Relaxed surfaces of PrYCo4 (F-43m)

Miller indices refer to the conventional cell with roughly a = 7.2 Å. A slab's termination, or an adsorbate's site, needn't be the most stable one. Unless it was free, the lattice is the bulk crystal's, which may come from another functional.

A (111) slab (24 Co, 6 Pr and 6 Y atoms, net moment 29.6 μB), relaxed in r2SCAN with the first 14 atoms held:
36
Lattice="5.1385 0 0 0 8.9001 0 0 0 28.1466" pbc="T T F"
Co 2.569 1.483 11.976
Co 0 5.933 11.976
Pr 0 2.967 12.507
Pr 2.569 7.417 12.507
Co 1.279 0.739 14.082
Co 3.859 0.739 14.082
Co 2.569 2.973 14.082
Co 1.29 5.189 14.082
Co 3.848 5.189 14.082
Co 0 7.423 14.082
Y 0 2.967 15.653
Y 2.569 7.417 15.653
Co 0 0 16.171
Co 2.569 4.45 16.171
Pr 2.569 4.614 8.039
Pr 0 8.823 8.052
Co 0 3.018 8.298
Co 1.402 2.137 9.819
Co 3.737 2.137 9.819
Co 0 4.71 9.832
Co 1.3 6.739 9.783
Co 3.839 6.739 9.783
Co 2.569 8.845 9.774
Y 2.569 4.458 11.372
Y 0 8.893 11.361
Pr 2.569 1.478 16.755
Pr 0 5.942 16.756
Co 0 1.219 18.371
Co 1.397 3.798 18.364
Co 3.741 3.798 18.364
Co 2.569 5.999 18.411
Co 1.305 8.096 18.404
Co 3.833 8.096 18.404
Co 0 2.911 19.889
Y 2.569 1.357 19.997
Y 0 5.978 19.981

A (111) slab (12 Co, 3 Pr and 3 Y atoms, net moment 14.8 μB), relaxed in r2SCAN with the first 8 atoms held:
18
Lattice="5.1385 0 0 -2.5692 4.45 0 0 0 27.6288" pbc="T T F"
Y 0 0 11.458
Co 2.569 1.483 11.976
Pr 0 2.967 12.507
Co 1.279 0.739 14.082
Co 3.859 0.739 14.082
Co 2.569 2.973 14.082
Y 0 2.967 15.653
Co 0 0 16.171
Pr 0 0 8.037
Co 0 2.967 8.25
Co 2.569 0.084 9.86
Co 1.357 2.183 9.86
Co 3.781 2.183 9.86
Pr 2.569 1.483 16.783
Co 0 1.464 18.439
Co -1.301 3.718 18.439
Co 1.301 3.718 18.439
Y 2.569 1.483 19.991

A (100) slab (24 Co, 6 Pr and 6 Y atoms, net moment 28.5 μB), relaxed in r2SCAN:
36
Lattice="7.2669 0 0 0 7.2669 0 0 0 26.4603" pbc="T T F"
Y 5.45 1.817 7.865
Co 2.891 0.988 8.94
Co 0.742 2.645 8.94
Pr 3.176 4.078 8.942
Co 6.262 4.395 8.934
Co 4.639 6.505 8.934
Pr 0.457 6.823 8.942
Co 4.624 1.008 10.496
Co 6.276 2.625 10.496
Co 0.881 4.518 10.573
Co 2.752 6.382 10.573
Y 1.817 1.817 11.33
Y 5.45 5.45 11.305
Co 6.476 0.81 12.265
Co 4.424 2.824 12.265
Co 2.707 4.549 12.282
Co 0.926 6.351 12.282
Pr 3.715 0 13.23
Pr 7.185 3.633 13.23
Co 0.926 0.916 14.178
Co 2.707 2.718 14.178
Co 4.424 4.443 14.196
Co 6.476 6.457 14.196
Y 1.817 5.45 15.13
Y 5.45 1.817 15.156
Co 2.752 0.885 15.888
Co 0.881 2.748 15.888
Co 6.276 4.642 15.964
Co 4.624 6.259 15.964
Pr 0.457 0.444 17.518
Co 4.639 0.762 17.526
Co 6.262 2.871 17.526
Pr 3.176 3.189 17.518
Co 0.742 4.622 17.52
Co 2.891 6.278 17.52
Y 5.45 5.45 18.595

A (311) slab (40 Co, 10 Pr and 10 Y atoms, net moment 49.8 μB), relaxed in r2SCAN with the first 18 atoms held:
60
Lattice="8.9001 0 0 2.9667 9.8394 0 0 0 26.5152" pbc="T T F"
Y 5.933 0.894 11.342
Y 7.417 5.814 11.342
Co 1.49 2.234 12.162
Co 2.973 7.154 12.162
Pr 5.933 3.578 12.985
Pr 7.417 8.498 12.985
Co 3.705 1.566 13.253
Co 8.155 1.561 13.262
Co 8.9 4.031 13.262
Co 5.189 6.486 13.253
Co 9.639 6.48 13.262
Co 10.383 8.951 13.262
Y 2.967 4.472 13.533
Y 4.45 9.392 13.533
Co 5.94 0.893 14.353
Co 7.423 5.812 14.353
Pr 1.483 2.236 15.176
Pr 2.967 7.156 15.176
Co 10.147 4.985 8.104
Pr 6.356 6.103 8.104
Pr 4.75 1.297 8.153
Y 1.395 2.178 8.799
Y 2.999 7.223 8.835
Co 3.669 4.283 8.878
Co 8.169 4.223 9.1
Co 8.976 6.741 9.122
Co 7.369 1.847 9.225
Co 5.556 9.082 9.169
Co 9.629 9.22 9.205
Co 5.892 3.604 9.884
Co 7.537 8.435 9.911
Pr 1.609 4.877 10.821
Pr 3.092 9.807 10.791
Co 3.787 2.879 10.899
Co 4.528 5.394 10.928
Co 3.032 0.656 10.975
Co 5.165 7.651 10.986
Co 8.26 2.853 11.183
Co 9.776 7.811 11.209
Co 8.013 0.254 15.332
Co 9.515 5.213 15.329
Co 3.735 0.309 15.558
Co 4.446 2.558 15.569
Co 5.257 5.256 15.575
Co 5.916 7.517 15.566
Y 7.32 3.184 15.718
Y 8.791 8.096 15.731
Co 3.015 4.397 16.682
Co 4.334 9.439 16.662
Co 8.808 1.267 17.397
Co 5.141 3.844 17.426
Co 9.685 4.008 17.367
Co 10.353 6.336 17.404
Co 11.095 8.637 17.394
Co 6.33 8.834 17.437
Pr 5.942 0.789 17.932
Pr 7.509 5.941 17.955
Y 4.11 6.706 18.225
Y 2.566 1.976 18.253
Co 7.719 3.095 18.301

A (331) slab (28 Co, 7 Pr and 7 Y atoms, net moment 34 μB), relaxed in r2SCAN with the first 15 atoms held:
42
Lattice="5.1385 0 0 2.5692 11.199 0 0 0 27.0172" pbc="T T F"
Co 1.29 1.47 11.944
Co 3.848 1.47 11.944
Co 2.569 7.076 11.937
Y 2.569 10.02 12.569
Co 5.138 3.541 12.781
Pr 5.138 8.252 12.985
Co 2.569 0.002 13.604
Co 3.859 5.596 13.611
Co 6.418 5.596 13.611
Y 2.569 2.947 14.236
Co 2.569 7.667 14.449
Pr 5.138 1.179 14.653
Co 5.138 4.128 15.272
Co 3.848 9.722 15.279
Co 6.428 9.722 15.279
Pr 5.138 7.057 7.74
Co 5.138 2.767 8.101
Co 1.305 4.539 8.756
Co 3.833 4.539 8.756
Pr 2.569 10.668 8.939
Y 2.569 1.73 9.138
Co 5.138 9.789 9.16
Co 2.569 6.47 9.336
Co 3.782 8.344 10.281
Co 6.495 8.344 10.281
Co 5.138 2.759 10.35
Y 5.138 5.891 10.865
Co 5.138 10.783 11.22
Pr 2.569 4.097 11.347
Y 5.138 7.185 15.904
Co 2.569 0.438 16.117
Pr 2.569 5.283 16.266
Co 1.217 2.736 17.011
Co 3.921 2.736 17.011
Co 2.569 8.399 16.972
Y 5.139 0.194 17.745
Co 5.138 4.729 17.846
Co 2.569 1.338 18.206
Co 3.825 6.689 18.313
Co 6.452 6.689 18.313
Pr 5.139 9.212 18.597
Y 2.569 4.088 19.288
